Relaxed point defects in BiInTe3 (P21/m)

Each is one defect in a periodic cell, named by the atoms that it adds and removes. Nearby atoms may have rearranged, and its site needn't be the most stable one. Unless it was free, the lattice is the bulk crystal's, which may come from another functional.

Ru in place of one In atom (Bi10In9RuTe30, atomic moments summing to 0.8 μB), relaxed in HSE06:
50
Lattice="-8.1333 8.5592 -0.211 -0.2122 4.2796 11.2129 8.1333 12.8389 0.211" pbc="T T T"
Te -2.347 9.499 0.159
Te -2.146 13.867 0.208
Te 6.004 9.703 0.44
Te 5.812 14.068 0.404
In -4.064 7.422 1.124
In -3.67 11.713 1.265
In -3.558 16.065 1.305
In 4.103 16.163 1.36
In 4.496 11.852 1.541
Te -0.03 7.523 3.746
Te 0.003 11.785 3.714
Te -0.029 16.009 3.742
Te -4.148 7.442 3.862
Te -4.136 11.81 3.945
Te -0.12 3.232 3.979
Te -4.096 16.083 3.963
Te -0.117 20.259 3.953
Te 4.034 16.087 4.092
Te 4.078 11.805 4.232
Bi -6.247 9.589 4.814
Bi 1.74 5.373 5.047
Bi 1.79 9.656 4.977
Bi 1.833 13.923 4.981
Bi 1.792 18.124 5.028
Bi -1.629 11.729 6.237
Bi -1.647 7.515 6.27
Bi -1.667 15.951 6.273
Bi -1.558 20.218 6.537
Bi 6.583 16.056 6.786
Te -4.066 13.775 7.024
Te -4.218 9.537 7.139
Te 4.139 9.555 7.249
Te 4.135 18.16 7.24
Te 4.161 13.865 7.276
Te 0.039 9.627 7.573
Te 0.034 13.803 7.557
Te 0.075 5.51 7.67
Te 0.091 17.977 7.664
Te 0.278 22.446 7.801
Ru -5.601 9.665 9.247
In -4.85 13.858 9.616
In 3.337 18.292 9.839
In 3.487 9.651 9.883
In 3.501 13.989 9.899
Te -3.358 9.656 10.635
Te -6.54 11.731 10.572
Te -6.197 16.084 10.755
Te 1.65 20.434 10.767
Te 2.047 11.815 11.003
Te 1.968 16.098 11.019

Ru in place of one In atom (Bi10In9RuTe30, charge -1), loosely relaxed in HSE06:
50
Lattice="-8.1333 8.5592 -0.211 -0.2122 4.2796 11.2129 8.1333 12.8389 0.211" pbc="T T T"
Te -2.42 9.466 0.103
Te -2.151 13.86 0.173
Te 5.727 14.104 0.407
Te 5.989 9.72 0.452
In -4.091 7.361 1.102
In -3.701 11.697 1.194
In -3.548 16.055 1.298
In 4.058 16.212 1.406
In 4.466 11.875 1.539
Te 0.02 11.782 3.696
Te -0.044 7.532 3.771
Te 0 16.021 3.777
Te -4.126 7.418 3.85
Te -4.14 11.854 3.872
Te -0.107 3.243 3.999
Te -4.086 16.101 3.958
Te -0.079 20.236 3.958
Te 4.087 11.802 4.236
Te 4.056 16.078 4.154
Bi -6.19 9.604 4.777
Bi 1.769 9.666 4.985
Bi 1.827 13.909 5.005
Bi 1.75 5.393 5.067
Bi 1.856 18.127 5.08
Bi -1.702 11.723 6.201
Bi -1.718 7.535 6.278
Bi -1.649 15.962 6.299
Bi -1.515 20.227 6.536
Bi 6.603 16.047 6.804
Te -4.134 9.642 7.05
Te -4.073 13.824 7.041
Te 4.139 9.564 7.239
Te 4.168 13.842 7.298
Te 4.124 18.129 7.333
Te -0.009 9.65 7.557
Te 0.012 13.795 7.56
Te 0.067 5.514 7.678
Te 0.096 17.993 7.705
Te 0.347 22.427 7.747
Ru -5.562 9.617 9.203
In -5.003 13.75 9.607
In 3.47 9.648 9.861
In 3.484 14.005 9.91
In 3.167 18.395 9.892
Te -3.352 9.619 10.606
Te -6.568 11.573 10.568
Te 1.896 7.533 10.918
Te 1.58 20.558 10.865
Te 2.047 11.807 11.011
Te 1.928 16.078 11.045

Ru in place of one In atom (Bi10In9RuTe30, charge -2, atomic moments summing to 0.6 μB), relaxed in HSE06:
50
Lattice="-8.1333 8.5592 -0.211 -0.2122 4.2796 11.2129 8.1333 12.8389 0.211" pbc="T T T"
Te -2.441 9.516 0.057
Te -2.175 13.916 0.166
Te 5.55 14.146 0.254
Te 5.911 9.8 0.386
In -4.069 7.375 1.025
In -3.704 11.738 1.192
In -3.575 16.131 1.27
In 4.319 11.952 1.421
In 3.967 16.165 1.451
Te 0.022 11.752 3.686
Te -4.066 7.399 3.791
Te -0.015 7.484 3.777
Te 0.034 16.004 3.797
Te -4.12 11.842 3.875
Te -4.045 16.079 3.945
Te -0.02 20.203 3.973
Te 4.099 11.788 4.136
Te -0.129 3.205 4.182
Te 4.12 16.007 4.184
Bi -6.132 9.568 4.83
Bi 1.776 9.64 4.97
Bi 1.896 13.867 4.99
Bi 1.771 5.391 5.12
Bi 1.972 18.088 5.054
Bi -1.661 11.689 6.215
Bi -1.8 7.439 6.266
Bi -1.631 15.919 6.288
Bi -1.418 20.164 6.548
Te -4.021 13.827 7.026
Bi 6.628 16.072 6.979
Te -4.109 9.652 7.126
Te 4.153 9.541 7.23
Te 4.22 13.802 7.259
Te 4.213 18.094 7.311
Te 0.015 9.612 7.517
Te 0.041 13.775 7.569
Te 0.113 5.581 7.736
Te 0.188 17.949 7.708
Te 0.414 22.299 7.785
Ru -5.59 9.446 9.271
In -5.064 13.839 9.549
In 2.813 18.639 9.735
In 3.452 9.696 9.837
In 3.411 14.084 9.831
Te -6.514 11.578 10.447
Te -3.345 9.524 10.668
Te 1.879 7.6 10.943
Te 1.804 16.114 10.938
Te 2.027 11.861 10.97
Te 1.346 20.687 11.198

Ru in place of one In atom (Bi10In9RuTe30, charge -3), relaxed in HSE06:
50
Lattice="-8.1333 8.5592 -0.211 -0.2122 4.2796 11.2129 8.1333 12.8389 0.211" pbc="T T T"
Te -2.528 9.663 0.079
Te -2.469 13.952 0.114
Te 5.756 9.726 0.199
Te 5.73 14.112 0.307
In -3.995 7.476 1.148
In -3.859 11.789 1.295
In 4.379 11.892 1.364
In 4.169 16.284 1.364
In 4.389 7.636 1.471
Te 0.161 16.033 3.693
Te 0.213 20.199 3.717
Te 0.059 7.436 3.827
Te -3.937 7.4 3.883
Te -0.037 11.742 3.909
Te -4.025 11.83 4.009
Te -4.082 16.014 3.955
Te -0.028 3.152 4.092
Te 4.049 11.696 4.054
Te 4.191 16.024 4.082
Bi -6.111 9.512 4.862
Bi 2.024 18.097 5.035
Bi 1.772 9.568 5.101
Bi 1.874 5.278 5.217
Bi 1.861 13.886 5.153
Bi -1.667 16.515 5.939
Bi -1.675 19.602 5.892
Bi -1.723 7.373 6.313
Bi -1.583 11.732 6.455
Bi 6.823 15.881 6.94
Te -4.012 9.34 7.127
Te -4.023 13.869 7.173
Te 4.231 13.735 7.251
Te 4.246 17.947 7.291
Te 3.891 9.564 7.438
Te 0.008 9.5 7.647
Te 0.12 13.827 7.606
Te 0.267 18.08 7.649
Te 0.11 5.419 7.811
Te 0.573 22.403 7.813
Ru -5.432 9.868 9.238
In -5.213 13.856 9.613
In 3.075 14.029 9.668
In 3.189 18.486 9.741
In 2.986 9.707 9.969
Te -3.19 9.78 10.665
Te 1.746 20.696 10.74
Te -6.578 11.668 10.775
Te 1.806 16.25 10.909
Te 1.74 11.97 11.135
Te 1.636 7.523 11.155

Mo in place of one Bi atom (Bi9In10MoTe30, charge +3, atomic moments summing to 1.6 μB), loosely relaxed in r2SCAN+rVV10:
50
Lattice="-8.1333 8.5592 -0.211 -0.2122 4.2796 11.2129 8.1333 12.8389 0.211" pbc="T T T"
Te -2.564 5.452 -0.016
Te -2.422 9.564 0.192
Te -2.034 18.153 0.224
Te -2.202 13.783 0.333
Te 5.969 13.982 0.334
In -4.061 7.502 1.244
In -3.879 11.705 1.31
In -3.611 16.049 1.314
In 4.318 16.049 1.371
In 4.586 11.78 1.467
Te -0.12 7.373 3.708
Te -0.144 11.763 3.652
Te -0.153 16.134 3.654
Te 0.298 2.827 3.838
Te 0.227 20.714 3.82
Te -4.244 7.754 4.027
Te -4.141 16.026 3.999
Te -4.228 11.49 4.073
Te 4.014 11.761 4.148
Te 4.019 16.107 4.089
Mo -6.169 9.617 4.865
Bi 1.609 13.953 4.885
Bi 1.659 9.599 4.982
Bi 1.687 18.201 4.972
Bi 1.751 5.323 5.068
Bi -1.784 20.356 6.193
Bi -1.687 7.448 6.281
Bi -1.688 11.789 6.272
Bi -1.743 16.104 6.291
Bi 6.4 15.982 6.423
Te -4.313 9.595 6.947
Te -4.117 13.899 7.111
Te 4.087 13.914 7.245
Te 4.054 18.075 7.203
Te 4.044 9.707 7.286
Te 0.285 22.449 7.256
Te 0.044 13.939 7.535
Te 0.008 18.251 7.55
Te -0.034 5.306 7.6
Te -0.049 9.633 7.614
In -5.227 9.656 9.59
In -4.984 13.933 9.7
In 3.547 13.915 9.936
In 3.392 18.172 9.857
In 3.446 9.651 9.961
Te -6.616 11.839 10.762
Te 1.747 7.6 10.989
Te 1.973 11.829 11.033
Te 1.985 16.015 11.033
Te 1.709 20.203 10.951

Mo in place of one Bi atom (Bi9In10MoTe30, charge +1, atomic moments summing to 1.7 μB), loosely relaxed in r2SCAN+rVV10:
50
Lattice="-8.1333 8.5592 -0.211 -0.2122 4.2796 11.2129 8.1333 12.8389 0.211" pbc="T T T"
Te -2.553 5.458 -0.006
Te -2.374 9.587 0.165
Te -2.057 18.188 0.183
Te -2.198 13.8 0.276
Te 5.931 13.997 0.313
In -4 7.536 1.272
In -3.838 11.713 1.327
In -3.579 16.062 1.302
In 4.313 16.067 1.4
In 4.558 11.8 1.462
Te -0.127 7.377 3.681
Te -0.086 11.78 3.651
Te -0.12 16.116 3.666
Te 0.128 20.694 3.849
Te 0.178 2.827 3.853
Te -4.304 7.726 4.017
Te -4.133 15.949 3.962
Te -4.254 11.503 4.054
Te 4.029 11.743 4.137
Te 4.037 16.196 4.1
Mo -6.216 9.614 4.944
Bi 1.703 13.964 4.904
Bi 1.695 5.249 5.019
Bi 1.71 9.573 4.955
Bi 1.661 18.26 4.988
Bi -1.685 11.765 6.235
Bi -1.718 7.459 6.254
Bi -1.747 16.047 6.284
Bi -1.761 20.325 6.253
Bi 6.422 15.986 6.477
Te -4.295 9.597 6.984
Te -4.092 13.851 7.077
Te 4.06 18.122 7.212
Te 4.036 9.608 7.264
Te 4.096 13.904 7.251
Te 0.247 22.439 7.383
Te 0.058 13.896 7.523
Te -0.03 5.347 7.603
Te -0.026 9.624 7.578
Te -0.015 18.187 7.603
In -5.217 9.685 9.598
In -4.927 13.944 9.663
In 3.349 18.213 9.833
In 3.428 9.647 9.924
In 3.505 13.929 9.909
Te -6.567 11.882 10.775
Te 1.782 7.581 10.986
Te 1.978 11.823 11.035
Te 1.958 16.039 11.015
Te 1.701 20.243 10.975

Mo in place of one Bi atom (Bi9In10MoTe30, charge -1, atomic moments summing to 1.8 μB), loosely relaxed in r2SCAN+rVV10:
50
Lattice="-8.1333 8.5592 -0.211 -0.2122 4.2796 11.2129 8.1333 12.8389 0.211" pbc="T T T"
Te -2.293 9.577 0.214
Te -2.208 13.835 0.22
Te 5.928 13.939 0.343
Te 5.995 9.606 0.381
In -3.894 7.436 1.245
In -3.645 16.035 1.301
In -3.74 11.722 1.374
In 4.392 16.078 1.416
In 4.504 11.773 1.492
Te -0.16 7.416 3.709
Te -0.124 11.824 3.719
Te -0.115 16.126 3.693
Te 0.192 2.919 3.843
Te 0.141 20.646 3.808
Te -4.268 7.684 3.955
Te -4.166 16.03 3.965
Te -4.254 11.622 4.06
Te 4.055 16.182 4.105
Te 3.987 11.76 4.154
Mo -6.161 9.621 4.785
Bi 1.69 13.998 4.945
Bi 1.71 18.288 4.896
Bi 1.676 5.318 4.964
Bi 1.645 9.597 4.984
Bi -1.694 20.324 6.216
Bi -1.823 7.4 6.328
Bi -1.789 11.775 6.283
Bi -1.764 16.104 6.335
Bi 6.485 16.03 6.46
Te -4.263 9.561 6.888
Te -4.104 13.905 7.115
Te 0.268 22.45 7.215
Te 3.966 9.638 7.284
Te 4.107 13.905 7.251
Te 3.995 18.081 7.25
Te 0.034 13.947 7.536
Te -0.011 5.336 7.632
Te -0.104 9.598 7.586
Te -0.027 18.215 7.608
In -5.13 9.63 9.525
In -4.851 13.921 9.715
In 3.352 9.592 9.925
In 3.421 13.91 9.874
In 3.326 18.205 9.868
Te -6.469 11.828 10.776
Te 1.915 11.794 11.036
Te 1.911 16.025 11.036
Te 1.816 7.499 11.095
Te -2.638 9.675 11.138
Te 1.749 20.26 11.051

Mo in place of one Bi atom (Bi9In10MoTe30, atomic moments summing to 2.5 μB), loosely relaxed in r2SCAN+rVV10:
50
Lattice="-8.1333 8.5592 -0.211 -0.2122 4.2796 11.2129 8.1333 12.8389 0.211" pbc="T T T"
Te -2.343 9.596 0.167
Te -2.19 13.841 0.236
Te -2.074 18.203 0.193
Te 5.907 13.991 0.323
In -3.941 7.491 1.229
In -3.779 11.742 1.337
In -3.587 16.068 1.308
In 4.326 16.101 1.399
In 4.539 11.805 1.49
Te -0.12 7.402 3.699
Te -0.094 11.796 3.693
Te -0.098 16.106 3.676
Te 0.164 2.931 3.819
Te 0.122 20.609 3.802
Te -4.269 7.656 3.954
Te -4.229 11.6 4.04
Te -4.134 15.995 3.967
Te 4.059 16.183 4.099
Te 4.032 11.749 4.161
Mo -6.198 9.618 4.781
Bi 1.717 13.964 4.94
Bi 1.696 5.288 5.031
Bi 1.692 9.589 4.989
Bi 1.703 18.256 4.979
Bi -1.766 7.449 6.276
Bi -1.733 11.775 6.275
Bi -1.736 16.069 6.293
Bi -1.682 20.349 6.254
Bi 6.49 16.001 6.493
Te -4.236 9.584 6.911
Te -4.077 13.895 7.095
Te 4.045 18.122 7.24
Te 4.021 9.625 7.275
Te 4.126 13.907 7.268
Te 0.309 22.448 7.31
Te -0.014 5.354 7.644
Te -0.058 9.615 7.6
Te 0.064 13.932 7.551
Te -0.004 18.197 7.609
In -5.189 9.666 9.506
In -4.907 13.965 9.676
In 3.314 18.23 9.849
In 3.398 9.647 9.917
In 3.491 13.944 9.908
Te -6.514 11.862 10.739
Te 1.798 7.575 11.034
Te 1.968 11.831 11.042
Te 1.941 16.046 11.033
Te 1.701 20.287 10.989
Te -2.723 9.709 11.124

Mo in place of one Bi atom (Bi9In10MoTe30, charge +2, atomic moments summing to 1 μB), relaxed in r2SCAN+rVV10:
50
Lattice="-8.1333 8.5592 -0.211 -0.2122 4.2796 11.2129 8.1333 12.8389 0.211" pbc="T T T"
Te -2.58 5.465 -0.045
Te -2.445 9.554 0.225
Te -2.031 18.145 0.225
Te -2.208 13.777 0.314
Te 5.99 13.976 0.33
In -4.095 7.482 1.259
In -3.884 11.712 1.336
In -3.6 16.04 1.327
In 4.337 16.046 1.363
In 4.599 11.783 1.471
Te -0.105 7.364 3.716
Te -0.11 11.774 3.664
Te -0.146 16.138 3.663
Te 0.274 2.873 3.837
Te 0.17 20.701 3.822
Te -4.288 7.756 4.029
Te -4.129 15.971 4
Te -4.237 11.537 4.09
Te 4.007 11.744 4.138
Te 4.017 16.2 4.064
Mo -6.201 9.636 4.847
Bi 1.672 13.976 4.877
Bi 1.696 9.586 4.98
Bi 1.638 18.254 4.966
Bi 1.76 5.292 5.072
Bi -1.824 20.338 6.21
Bi -1.677 7.447 6.287
Bi -1.664 11.786 6.268
Bi -1.738 16.079 6.307
Bi 6.359 15.993 6.423
Te -4.325 9.609 6.917
Te -4.082 13.882 7.138
Te 4.072 18.102 7.189
Te 0.266 22.439 7.245
Te 4.044 9.653 7.291
Te 4.098 13.917 7.258
Te 0.083 13.93 7.522
Te -0.048 5.3 7.614
Te -0.023 9.632 7.618
Te -0.008 18.24 7.576
In -5.24 9.66 9.552
In -4.985 13.932 9.707
In 3.426 18.17 9.835
In 3.549 13.908 9.938
In 3.43 9.645 9.954
Te -6.631 11.833 10.746
Te 1.734 20.196 10.932
Te 1.742 7.596 11.002
Te 1.978 11.825 11.045
Te 2.004 16.026 11.025

Mo in place of one Bi atom (Bi9In10MoTe30, charge +3), relaxed in HSE06:
50
Lattice="-8.1333 8.5592 -0.211 -0.2122 4.2796 11.2129 8.1333 12.8389 0.211" pbc="T T T"
Te -2.561 5.485 0.066
Te -2.476 9.55 0.25
Te -2.087 18.126 0.283
Te -2.244 13.781 0.394
Te 5.988 13.959 0.371
In -4.116 7.497 1.311
In -3.92 11.698 1.338
In -3.661 16.028 1.354
In 4.337 16.033 1.374
In 4.583 11.782 1.485
Te -0.074 7.39 3.728
Te -0.119 11.811 3.667
Te -0.161 16.14 3.706
Te 0.152 20.65 3.823
Te 0.324 2.898 3.935
Te -4.133 16.053 4.045
Te -4.389 7.867 4.079
Te -4.35 11.483 4.087
Te 3.943 11.775 4.148
Te 3.966 16.187 4.068
Mo -6.419 9.617 4.871
Bi 1.616 9.621 4.924
Bi 1.657 13.982 4.887
Bi 1.617 18.254 4.939
Bi 1.922 5.374 5.13
Bi -1.686 11.756 6.237
Bi -1.947 20.299 6.191
Bi -1.637 7.437 6.256
Bi -1.671 16.084 6.322
Bi 6.322 16.024 6.464
Te -4.38 9.545 6.882
Te -4.04 13.893 7.129
Te 4.134 18.036 7.127
Te 4.086 9.679 7.258
Te 4.089 13.91 7.251
Te 0.275 22.461 7.254
Te -0.007 9.624 7.543
Te 0.048 13.864 7.482
Te 0.027 18.266 7.515
Te -0.04 5.309 7.563
In -5.101 9.669 9.571
In -4.956 13.912 9.701
In 3.517 18.136 9.808
In 3.511 9.662 9.947
In 3.568 13.892 9.937
Te -6.567 11.805 10.713
Te 1.836 20.176 10.845
Te 1.805 7.606 10.92
Te 2.007 11.803 11.006
Te 2.056 16.03 10.984

Mo in place of one Bi atom (Bi9In10MoTe30, charge +2, atomic moments summing to 1 μB), relaxed in HSE06:
50
Lattice="-8.1333 8.5592 -0.211 -0.2122 4.2796 11.2129 8.1333 12.8389 0.211" pbc="T T T"
Te -2.603 5.474 -0.011
Te -2.468 9.564 0.236
Te -2.075 18.149 0.249
Te -2.253 13.779 0.335
Te 5.938 13.975 0.356
In -4.099 7.498 1.271
In -3.899 11.707 1.349
In -3.622 16.041 1.336
In 4.321 16.058 1.387
In 4.574 11.78 1.492
Te -0.07 11.79 3.714
Te -0.121 16.144 3.718
Te -0.064 7.399 3.76
Te 0.294 2.876 3.898
Te 0.197 20.704 3.875
Te -4.305 7.781 4.033
Te -4.146 15.99 4.005
Te -4.26 11.535 4.096
Te 3.991 16.223 4.082
Te 3.987 11.756 4.153
Mo -6.195 9.634 4.853
Bi 1.672 13.986 4.905
Bi 1.717 9.599 4.997
Bi 1.638 18.269 4.998
Bi 1.765 5.294 5.084
Bi -1.824 20.339 6.195
Bi -1.666 7.447 6.267
Bi -1.655 11.768 6.255
Bi -1.742 16.062 6.287
Bi 6.347 15.976 6.401
Te -4.356 9.599 6.902
Te -4.088 13.856 7.114
Te 4.098 13.897 7.24
Te 4.075 18.083 7.175
Te 0.243 22.443 7.199
Te 4.057 9.634 7.272
Te 0.058 13.904 7.483
Te -0.033 18.217 7.54
Te -0.072 5.297 7.561
Te -0.028 9.618 7.572
In -5.211 9.662 9.553
In -4.955 13.938 9.686
In 3.435 18.163 9.821
In 3.447 9.639 9.932
In 3.569 13.908 9.915
Te -6.582 11.842 10.724
Te 1.772 20.195 10.91
Te 1.785 7.589 10.981
Te 2.017 11.822 11.011
Te 2.037 16.016 11.002

Mo in place of one Bi atom (Bi9In10MoTe30, charge +1, atomic moments summing to 1.8 μB), relaxed in HSE06:
50
Lattice="-8.1333 8.5592 -0.211 -0.2122 4.2796 11.2129 8.1333 12.8389 0.211" pbc="T T T"
Te -2.568 5.473 0.039
Te -2.4 9.593 0.187
Te -2.247 13.803 0.299
Te 5.89 13.993 0.35
Te 6.028 9.628 0.424
In -4.017 7.549 1.283
In -3.858 11.709 1.335
In -3.611 16.063 1.316
In 4.311 16.078 1.432
In 4.531 11.795 1.488
Te -0.087 7.396 3.727
Te -0.054 11.792 3.697
Te -0.095 16.122 3.716
Te 0.222 2.844 3.897
Te 0.168 20.697 3.895
Te -4.328 7.75 4.02
Te -4.155 15.971 3.974
Te -4.29 11.509 4.051
Te 4.007 16.221 4.126
Te 4.001 11.754 4.156
Bi 1.697 13.973 4.928
Bi 1.696 5.252 5.037
Mo -6.206 9.62 4.964
Bi 1.724 9.583 4.971
Bi 1.663 18.273 5.018
Bi -1.714 7.449 6.234
Bi -1.683 11.753 6.216
Bi -1.751 20.332 6.223
Bi -1.756 16.038 6.26
Bi 6.424 15.962 6.443
Te -4.308 9.581 6.975
Te -4.098 13.829 7.058
Te 4.04 9.598 7.247
Te 4.091 13.884 7.227
Te 4.061 18.102 7.2
Te 0.216 22.433 7.347
Te -0.04 9.608 7.529
Te 0.029 13.878 7.479
Te -0.058 5.334 7.552
Te -0.045 18.176 7.554
In -5.168 9.682 9.599
In -4.894 13.946 9.645
In 3.374 18.207 9.823
In 3.443 9.645 9.901
In 3.526 13.93 9.883
Te -6.519 11.88 10.741
Te 1.822 7.571 10.962
Te 2.013 11.822 10.999
Te 1.995 16.034 10.992
Te 1.755 20.246 10.963

Mo in place of one Bi atom (Bi9In10MoTe30, atomic moments summing to 2.6 μB), relaxed in HSE06:
50
Lattice="-8.1333 8.5592 -0.211 -0.2122 4.2796 11.2129 8.1333 12.8389 0.211" pbc="T T T"
Te -2.516 5.442 -0.022
Te -2.365 9.604 0.189
Te -2.232 13.844 0.257
Te 6.01 9.649 0.427
Te 5.873 13.99 0.353
In -3.949 7.51 1.249
In -3.796 11.74 1.347
In -3.614 16.071 1.32
In 4.321 16.103 1.43
In 4.511 11.805 1.511
Te -0.087 7.43 3.746
Te -0.067 11.806 3.742
Te -0.076 16.11 3.723
Te 0.204 2.933 3.865
Te 0.149 20.624 3.852
Te -4.287 7.668 3.961
Te -4.263 11.622 4.038
Te -4.154 16.026 3.977
Te 4.025 16.198 4.121
Te 4.004 11.765 4.176
Mo -6.182 9.62 4.811
Bi 1.694 5.292 5.038
Bi 1.702 9.603 5.011
Bi 1.709 13.97 4.967
Bi 1.705 18.269 5.004
Bi -1.674 20.351 6.228
Bi -1.769 7.441 6.251
Bi -1.744 11.761 6.251
Bi -1.741 16.054 6.265
Bi 6.489 15.98 6.451
Te -4.237 9.568 6.922
Te -4.086 13.876 7.074
Te 4.108 13.888 7.243
Te 4.045 18.101 7.224
Te 4.027 9.596 7.255
Te 0.257 22.451 7.275
Te 0.022 13.904 7.506
Te -0.045 5.341 7.583
Te -0.084 9.602 7.551
Te -0.028 18.181 7.561
In -5.116 9.672 9.521
In -4.869 13.964 9.659
In 3.346 18.219 9.833
In 3.419 9.649 9.894
In 3.508 13.944 9.882
Te -6.46 11.859 10.717
Te 1.844 7.569 11.007
Te 2.003 11.83 11.01
Te 1.976 16.042 11.007
Te 1.764 20.288 10.958

Mo in place of one Bi atom (Bi9In10MoTe30, charge -1, atomic moments summing to 1.9 μB), relaxed in HSE06:
50
Lattice="-8.1333 8.5592 -0.211 -0.2122 4.2796 11.2129 8.1333 12.8389 0.211" pbc="T T T"
Te -2.461 5.42 0.007
Te -2.336 9.597 0.199
Te -2.257 13.841 0.274
Te 5.958 9.613 0.424
Te 5.887 13.943 0.381
In -3.913 7.495 1.276
In -3.681 16.046 1.333
In -3.789 11.719 1.372
In 4.478 11.769 1.531
In 4.363 16.074 1.455
Te -0.113 16.149 3.727
Te 0.154 2.923 3.849
Te -0.146 7.409 3.799
Te -0.105 11.839 3.764
Te 0.118 20.649 3.835
Te -4.295 7.696 3.978
Te -4.188 16.013 3.989
Te -4.282 11.613 4.05
Te 4.011 16.193 4.129
Te 3.973 11.793 4.183
Mo -6.213 9.635 4.795
Bi 1.666 9.643 4.924
Bi 1.67 14.014 4.931
Bi 1.668 18.286 4.926
Bi 1.656 5.307 4.976
Bi -1.747 11.756 6.312
Bi -1.79 16.078 6.341
Bi -1.673 20.343 6.255
Bi -1.827 7.322 6.365
Bi 6.485 16.012 6.461
Te -4.237 9.547 6.906
Te -4.105 13.896 7.057
Te 4.106 13.869 7.23
Te 4.016 18.026 7.225
Te 4.02 9.607 7.255
Te 0.234 22.444 7.266
Te -0.11 9.583 7.508
Te 0.005 13.932 7.503
Te -0.001 18.206 7.54
Te -0.005 5.282 7.609
In -5.029 9.648 9.527
In -4.829 13.942 9.651
In 3.466 13.917 9.849
In 3.372 18.193 9.842
In 3.405 9.62 9.885
Te -6.405 11.823 10.708
Te 1.858 7.525 11.013
Te 1.965 11.799 10.991
Te 1.963 16.026 11.008
Te 1.816 20.285 10.969

Ti in place of one Bi atom (Bi9In10Te30Ti, charge +1), relaxed in r2SCAN+rVV10:
50
Lattice="-8.1333 8.5592 -0.211 -0.2122 4.2796 11.2129 8.1333 12.8389 0.211" pbc="T T T"
Te -2.464 5.449 0.041
Te -2.359 9.583 0.227
Te -2.097 18.162 0.196
Te -2.196 13.823 0.307
Te 5.966 13.959 0.343
In -3.979 7.498 1.295
In -3.835 11.734 1.34
In -3.646 16.056 1.316
In 4.363 16.053 1.408
In 4.536 11.781 1.474
Te -0.137 11.777 3.641
Te -0.136 16.115 3.647
Te -0.131 7.389 3.688
Te 0.157 2.914 3.834
Te 0.105 20.598 3.799
Te -4.321 7.721 4.027
Te -4.158 16.006 3.988
Te -4.285 11.549 4.055
Te 3.986 11.754 4.141
Te 4.021 16.151 4.101
Ti -6.349 9.615 4.839
Bi 1.668 13.954 4.888
Bi 1.735 5.293 5.044
Bi 1.647 9.605 4.95
Bi 1.681 18.225 4.963
Bi -1.751 11.77 6.24
Bi -1.739 7.45 6.264
Bi -1.734 16.072 6.281
Bi -1.768 20.329 6.252
Bi 6.43 15.985 6.505
Te -4.292 9.578 6.939
Te -4.082 13.91 7.103
Te 4.078 13.899 7.247
Te 4.088 18.075 7.207
Te 4.056 9.663 7.263
Te 0.25 22.428 7.363
Te 0.036 13.901 7.516
Te -0.018 5.346 7.617
Te -0.054 9.634 7.579
Te 0.014 18.211 7.58
In -5.081 9.671 9.587
In -4.886 13.932 9.701
In 3.409 18.196 9.839
In 3.458 9.657 9.923
In 3.479 13.919 9.902
Te -6.509 11.835 10.761
Te 1.806 7.584 10.973
Te 1.945 11.807 11.016
Te 1.957 16.051 11.003
Te 1.774 20.25 10.954

Ti in place of one Bi atom (Bi9In10Te30Ti, charge -1, atomic moments summing to 1.5 μB), loosely relaxed in r2SCAN+rVV10:
50
Lattice="-8.1333 8.5592 -0.211 -0.2122 4.2796 11.2129 8.1333 12.8389 0.211" pbc="T T T"
Te -2.369 5.385 -0.059
Te -2.249 9.611 0.2
Te -2.197 13.863 0.209
Te 6.003 13.934 0.345
Te 6.042 9.617 0.354
In -3.792 7.458 1.293
In -3.624 16.07 1.276
In -3.739 11.744 1.353
In 4.457 16.065 1.424
In 4.563 11.772 1.491
Te -0.133 16.103 3.627
Te -0.169 7.425 3.659
Te -0.134 11.788 3.658
Te 0.108 2.938 3.791
Te 0.069 20.592 3.775
Te -4.18 16.014 3.931
Te -4.301 7.678 3.986
Te -4.272 11.604 4.032
Te 3.984 11.754 4.144
Te 4.036 16.156 4.099
Bi 1.636 5.286 4.95
Ti -6.277 9.616 4.866
Bi 1.668 13.965 4.9
Bi 1.673 18.262 4.895
Bi 1.635 9.599 4.955
Bi -1.827 7.435 6.243
Bi -1.813 11.767 6.227
Bi -1.697 20.343 6.229
Bi -1.783 16.078 6.256
Bi 6.469 15.985 6.474
Te -4.268 9.568 6.935
Te -4.124 13.901 7.087
Te 4.056 13.89 7.223
Te 4.027 18.076 7.228
Te 3.991 9.641 7.254
Te 0.173 22.43 7.429
Te -0.004 13.922 7.498
Te -0.033 5.361 7.589
Te -0.097 9.618 7.554
Te -0.018 18.185 7.558
In -5.064 9.662 9.571
In -4.805 13.935 9.714
In 3.382 9.623 9.899
In 3.458 13.929 9.868
In 3.42 18.219 9.865
Te -6.394 11.848 10.813
Te 1.836 7.528 11.042
Te 1.935 11.813 11.008
Te 1.97 16.056 11.023
Te 1.822 20.268 11.032

Ti in place of one Bi atom (Bi9In10Te30Ti, atomic moments summing to 0.8 μB), relaxed in r2SCAN+rVV10:
50
Lattice="-8.1333 8.5592 -0.211 -0.2122 4.2796 11.2129 8.1333 12.8389 0.211" pbc="T T T"
Te -2.459 5.445 0.026
Te -2.35 9.591 0.216
Te -2.088 18.176 0.179
Te -2.196 13.828 0.277
Te 5.964 13.963 0.35
In -3.951 7.494 1.298
In -3.618 16.065 1.31
In -3.811 11.743 1.352
In 4.374 16.062 1.421
In 4.538 11.783 1.485
Te -0.141 16.094 3.648
Te -0.148 7.417 3.683
Te -0.131 11.777 3.665
Te 0.133 2.942 3.808
Te 0.083 20.591 3.781
Te -4.297 7.678 4.012
Te -4.165 16.01 3.97
Te -4.272 11.59 4.05
Te 3.992 11.748 4.147
Te 4.018 16.143 4.107
Ti -6.301 9.614 4.839
Bi 1.672 13.952 4.908
Bi 1.683 18.239 4.917
Bi 1.691 5.293 4.987
Bi 1.647 9.599 4.97
Bi -1.778 11.763 6.248
Bi -1.702 20.339 6.245
Bi -1.771 7.443 6.272
Bi -1.747 16.071 6.293
Bi 6.469 15.973 6.488
Te -4.295 9.577 6.946
Te -4.1 13.904 7.1
Te 4.078 13.885 7.236
Te 4.068 18.068 7.214
Te 4.039 9.654 7.272
Te 0.245 22.428 7.399
Te 0.023 13.902 7.527
Te -0.029 5.345 7.616
Te -0.074 9.625 7.591
Te 0.002 18.191 7.589
In -5.092 9.67 9.58
In -4.886 13.936 9.694
In 3.402 18.21 9.842
In 3.43 9.644 9.92
In 3.482 13.925 9.884
Te -6.494 11.839 10.783
Te 1.806 7.571 11.007
Te 1.957 11.815 11.027
Te 1.962 16.049 11.007
Te 1.776 20.256 10.984
